Relaxed structures: KNaPbN2

In KNaPbN2, a fraction x of the N atoms was replaced by P. Every composition used one cell of 10 atoms with 4 of these sites, and the atoms and the lattice relaxed.

KNaPbPN (Pmm2), relaxed in PBE (Quantum ESPRESSO):
{"group": "Pmm2", "cell": {"a": 4.128, "b": 4.444, "c": 7.412}, "sites": [["K", "1a", 0, 0, 0.9645], ["N", "1b", 0, 0.5, 0.6751], ["Na", "1a", 0, 0, 0.5465], ["P", "1c", 0.5, 0, 0.296], ["Pb", "1d", 0.5, 0.5, 0.5179]]}

KNaPbP2 (P-4m2), relaxed in PBE (Quantum ESPRESSO):
{"group": "P-4m2", "cell": {"a": 4.596, "c": 7.795}, "sites": [["K", "1a", 0, 0, 0], ["Na", "1d", 0, 0, 0.5], ["P", "2g", 0, 0.5, 0.2979], ["Pb", "1c", 0.5, 0.5, 0.5]]}
